Relaxed surfaces of BiInO2 (P63/mmc)

Miller indices refer to the conventional cell with roughly a = 3.4 Å, c = 14.0 Å. A slab's termination, or an adsorbate's site, needn't be the most stable one. Unless it was free, the lattice is the bulk crystal's, which may come from another functional.

A (10-10) slab (6 Bi, 6 In and 12 O atoms), relaxed in r2SCAN:
24
Lattice="3.3473 0 0 0 13.8182 0 0 0 22.1902" pbc="T T F"
Bi 0 10.364 7.174
O 0 8.016 7.384
O 0 12.712 7.384
In 1.674 7.088 8.266
In 1.674 13.64 8.266
Bi 0 3.455 9.045
O 0 1.041 9.12
O 0 5.868 9.12
O 1.674 8.023 10.225
Bi 1.674 10.364 10.178
O 1.674 12.705 10.225
In 0 0 11.095
In 0 6.909 11.095
O 1.674 1.114 11.965
Bi 1.674 3.455 12.012
O 1.674 5.795 11.965
O 0 7.95 13.071
Bi 0 10.364 13.146
O 0 12.777 13.071
In 1.674 0.179 13.925
In 1.674 6.73 13.925
O 0 1.107 14.807
O 0 5.803 14.807
Bi 0 3.455 15.016

A (10-10) slab with Cl added as an adsorbate (12 Bi, 1 Cl, 12 In and 24 O atoms), relaxed in r2SCAN with the first 26 atoms held:
49
Lattice="6.6945 0 0 0 13.8182 0 0 0 22.1902" pbc="T T F"
Bi 0 10.364 5.924
Bi 3.347 10.364 5.924
O 0 8.016 6.134
O 3.347 8.016 6.134
O 0 12.712 6.134
O 3.347 12.712 6.134
In 1.674 7.088 7.016
In 5.021 7.088 7.016
In 1.674 13.64 7.016
In 5.021 13.64 7.016
Bi 0 3.455 7.795
Bi 3.347 3.455 7.795
O 0 1.041 7.87
O 3.347 1.041 7.87
O 0 5.868 7.87
O 3.347 5.868 7.87
Bi 1.674 10.364 8.928
Bi 5.021 10.364 8.928
O 1.674 8.023 8.975
O 5.021 8.023 8.975
O 1.674 12.705 8.975
O 5.021 12.705 8.975
In 0 0 9.845
In 3.347 0 9.845
In 0 6.909 9.845
In 3.347 6.909 9.845
O 1.674 1.145 10.65
Bi 1.674 3.457 10.595
O 1.674 5.781 10.671
O 5.021 5.776 10.706
O 5.021 1.048 10.792
Bi 5.021 3.381 10.911
O 0.034 7.942 11.81
O 3.314 7.942 11.81
O 0.099 12.749 11.762
O 3.248 12.749 11.762
Bi 0.136 10.42 11.923
Bi 3.212 10.42 11.923
In 1.674 0.238 12.633
In 5.021 6.755 12.646
In 1.674 6.669 12.658
In 5.021 13.792 12.804
O 3.366 1.153 13.459
O 6.676 1.153 13.459
O 3.376 5.776 13.522
O 6.666 5.776 13.522
Bi 3.468 3.417 13.794
Bi 6.574 3.417 13.794
Cl 5.021 11.936 14.441

A (10-10) slab with Cl added as an adsorbate (12 Bi, 1 Cl, 12 In and 24 O atoms), relaxed in r2SCAN with the first 26 atoms held:
49
Lattice="6.6945 0 0 0 13.8182 0 0 0 22.1902" pbc="T T F"
Bi 0 10.364 5.924
Bi 3.347 10.364 5.924
O 0 8.016 6.134
O 3.347 8.016 6.134
O 0 12.712 6.134
O 3.347 12.712 6.134
In 1.674 7.088 7.016
In 5.021 7.088 7.016
In 1.674 13.64 7.016
In 5.021 13.64 7.016
Bi 0 3.455 7.795
Bi 3.347 3.455 7.795
O 0 1.041 7.87
O 3.347 1.041 7.87
O 0 5.868 7.87
O 3.347 5.868 7.87
Bi 1.674 10.364 8.928
Bi 5.021 10.364 8.928
O 1.674 8.023 8.975
O 5.021 8.023 8.975
O 1.674 12.705 8.975
O 5.021 12.705 8.975
In 0 0 9.845
In 3.347 0 9.845
In 0 6.909 9.845
In 3.347 6.909 9.845
O 1.693 1.085 10.734
O 5.001 1.085 10.734
O 1.674 5.777 10.691
O 5.02 5.777 10.691
Bi 1.673 3.4 10.769
Bi 5.021 3.4 10.769
O 0 12.732 11.668
O 3.347 7.938 11.815
O 0 7.957 11.788
O 3.347 12.718 11.83
Bi 0 10.414 11.897
Bi 3.347 10.375 11.867
In 1.675 6.719 12.648
In 5.019 6.719 12.648
In 1.637 0.062 12.751
In 5.058 0.062 12.751
O 0 1.314 13.232
O 3.347 1.056 13.525
O 3.347 5.741 13.487
O 0 5.851 13.558
Bi 3.347 3.376 13.712
Bi 0 3.48 13.719
Cl 0 12.42 14.536

A (10-10) slab (12 Bi, 12 In and 24 O atoms), relaxed in r2SCAN with the first 26 atoms held:
48
Lattice="6.6945 0 0 0 13.8182 0 0 0 22.1902" pbc="T T F"
Bi 0 10.364 5.924
Bi 3.347 10.364 5.924
O 0 8.016 6.134
O 3.347 8.016 6.134
O 0 12.712 6.134
O 3.347 12.712 6.134
In 1.674 7.088 7.016
In 5.021 7.088 7.016
In 1.674 13.64 7.016
In 5.021 13.64 7.016
Bi 0 3.455 7.795
Bi 3.347 3.455 7.795
O 0 1.041 7.87
O 3.347 1.041 7.87
O 0 5.868 7.87
O 3.347 5.868 7.87
Bi 1.674 10.364 8.928
Bi 5.021 10.364 8.928
O 1.674 8.023 8.975
O 5.021 8.023 8.975
O 1.674 12.705 8.975
O 5.021 12.705 8.975
In 0 0 9.845
In 3.347 0 9.845
In 0 6.909 9.845
In 3.347 6.909 9.845
Bi 1.674 3.457 10.567
O 1.674 1.124 10.685
O 5.021 1.101 10.736
O 1.674 5.785 10.687
O 5.021 5.807 10.736
Bi 5.021 3.455 10.918
O 0.036 7.95 11.825
O 3.311 7.95 11.825
O 0.036 12.779 11.827
O 3.311 12.779 11.827
Bi 0.122 10.368 11.915
Bi 3.225 10.368 11.915
In 5.021 0.133 12.674
In 1.674 0.242 12.668
In 1.674 6.675 12.67
In 5.021 6.782 12.673
O 3.376 1.117 13.55
O 6.666 1.117 13.55
O 3.376 5.8 13.556
O 6.666 5.8 13.556
Bi 3.471 3.459 13.807
Bi 6.571 3.459 13.807
